Relaxed crystal structures

Hf3BSe3 (P21/m), relaxed in r2SCAN:
{"group": "P2_1/m", "cell": {"a": 7.498, "b": 3.61, "c": 10.407, "beta": 90.61}, "sites": [["Hf", "2e", 0.1007, 0.25, 0.389], ["Hf", "2e", 0.121, 0.25, 0.849], ["Hf", "2e", 0.6707, 0.25, 0.3775], ["B", "2e", 0.1196, 0.25, 0.6223], ["Se", "2e", 0.1369, 0.25, 0.1255], ["Se", "2e", 0.6195, 0.25, 0.6315], ["Se", "2e", 0.6257, 0.25, 0.1259]]}

Zr3BS3 (P21/m), relaxed in r2SCAN:
{"group": "P2_1/m", "cell": {"a": 7.296, "b": 3.584, "c": 10.196, "beta": 90.91}, "sites": [["Zr", "2e", 0.1085, 0.25, 0.3831], ["Zr", "2e", 0.128, 0.25, 0.8603], ["Zr", "2e", 0.6532, 0.25, 0.3731], ["B", "2e", 0.1239, 0.25, 0.6253], ["S", "2e", 0.1269, 0.25, 0.1259], ["S", "2e", 0.6224, 0.25, 0.6286], ["S", "2e", 0.6278, 0.25, 0.1252]]}

Zr3BSe3 (P21/m), relaxed in r2SCAN:
{"group": "P2_1/m", "cell": {"a": 7.569, "b": 3.656, "c": 10.509, "beta": 90.6}, "sites": [["Zr", "2e", 0.1035, 0.25, 0.3872], ["Zr", "2e", 0.1212, 0.25, 0.8514], ["Zr", "2e", 0.6663, 0.25, 0.3769], ["B", "2e", 0.1203, 0.25, 0.6229], ["Se", "2e", 0.1373, 0.25, 0.1257], ["Se", "2e", 0.62, 0.25, 0.6321], ["Se", "2e", 0.6259, 0.25, 0.1258]]}

Hf3BTe3 (P21/m), relaxed in r2SCAN:
{"group": "P2_1/m", "cell": {"a": 8.013, "b": 3.709, "c": 11.064, "beta": 90.96}, "sites": [["Hf", "2e", 0.0929, 0.25, 0.3963], ["Hf", "2e", 0.1138, 0.25, 0.8297], ["Hf", "2e", 0.6944, 0.25, 0.3818], ["B", "2e", 0.113, 0.25, 0.6172], ["Te", "2e", 0.1447, 0.25, 0.1254], ["Te", "2e", 0.617, 0.25, 0.631], ["Te", "2e", 0.6231, 0.25, 0.1276]]}

GaZr3Te3 (P21/m), relaxed in r2SCAN:
{"group": "P2_1/m", "cell": {"a": 8.191, "b": 3.967, "c": 11.396, "beta": 90.15}, "sites": [["Zr", "2e", 0.1139, 0.25, 0.1206], ["Zr", "2e", 0.1199, 0.25, 0.6448], ["Zr", "2e", 0.6591, 0.25, 0.1237], ["Ga", "2e", 0.1163, 0.25, 0.8806], ["Te", "2e", 0.1407, 0.25, 0.3782], ["Te", "2e", 0.6166, 0.25, 0.8669], ["Te", "2e", 0.6254, 0.25, 0.3751]]}

GaZr3S3 (P21/m), relaxed in r2SCAN:
{"group": "P2_1/m", "cell": {"a": 7.559, "b": 3.717, "c": 10.577, "beta": 89.39}, "sites": [["Zr", "2e", 0.1443, 0.25, 0.3588], ["Zr", "2e", 0.13, 0.25, 0.8677], ["Zr", "2e", 0.6327, 0.25, 0.3736], ["Ga", "2e", 0.1117, 0.25, 0.6154], ["S", "2e", 0.1212, 0.25, 0.1167], ["S", "2e", 0.6131, 0.25, 0.6308], ["S", "2e", 0.6412, 0.25, 0.1302]]}

Zr3AsTe3 (P21/m), relaxed in PBEsol:
{"group": "P2_1/m", "cell": {"a": 8.056, "b": 3.902, "c": 11.09, "beta": 91.18}, "sites": [["Zr", "2e", 0.102, 0.25, 0.1176], ["Zr", "2e", 0.1111, 0.25, 0.6404], ["Zr", "2e", 0.6656, 0.25, 0.1214], ["As", "2e", 0.1176, 0.25, 0.8783], ["Te", "2e", 0.1576, 0.25, 0.3786], ["Te", "2e", 0.6154, 0.25, 0.8593], ["Te", "2e", 0.6258, 0.25, 0.3767]]}

GaZr3Te3 (P21/m), relaxed in PBEsol:
{"group": "P2_1/m", "cell": {"a": 8.085, "b": 3.867, "c": 11.2, "beta": 90.65}, "sites": [["Zr", "2e", 0.1156, 0.25, 0.122], ["Zr", "2e", 0.1181, 0.25, 0.6434], ["Zr", "2e", 0.6539, 0.25, 0.1202], ["Ga", "2e", 0.1171, 0.25, 0.8806], ["Te", "2e", 0.1486, 0.25, 0.3801], ["Te", "2e", 0.6159, 0.25, 0.8589], ["Te", "2e", 0.6216, 0.25, 0.3759]]}
